Relaxed crystal structures

K2AgAlAs2 (Ibam), relaxed in r2SCAN+rVV10:
{"group": "Ibam", "cell": {"a": 6.225, "b": 15.355, "c": 6.198}, "sites": [["K", "8j", 0.218, 0.3257, 0], ["Al", "4a", 0, 0, 0.25], ["Ag", "4b", 0.5, 0, 0.25], ["As", "8j", 0.2115, 0.0973, 0]]}

KSrAs (Pnma), relaxed in r2SCAN+rVV10:
{"group": "Pnma", "cell": {"a": 8.525, "b": 5.183, "c": 9.067}, "sites": [["K", "4c", 0.0142, 0.25, 0.6741], ["Sr", "4c", 0.1537, 0.25, 0.0854], ["As", "4c", 0.7869, 0.25, 0.0971]]}
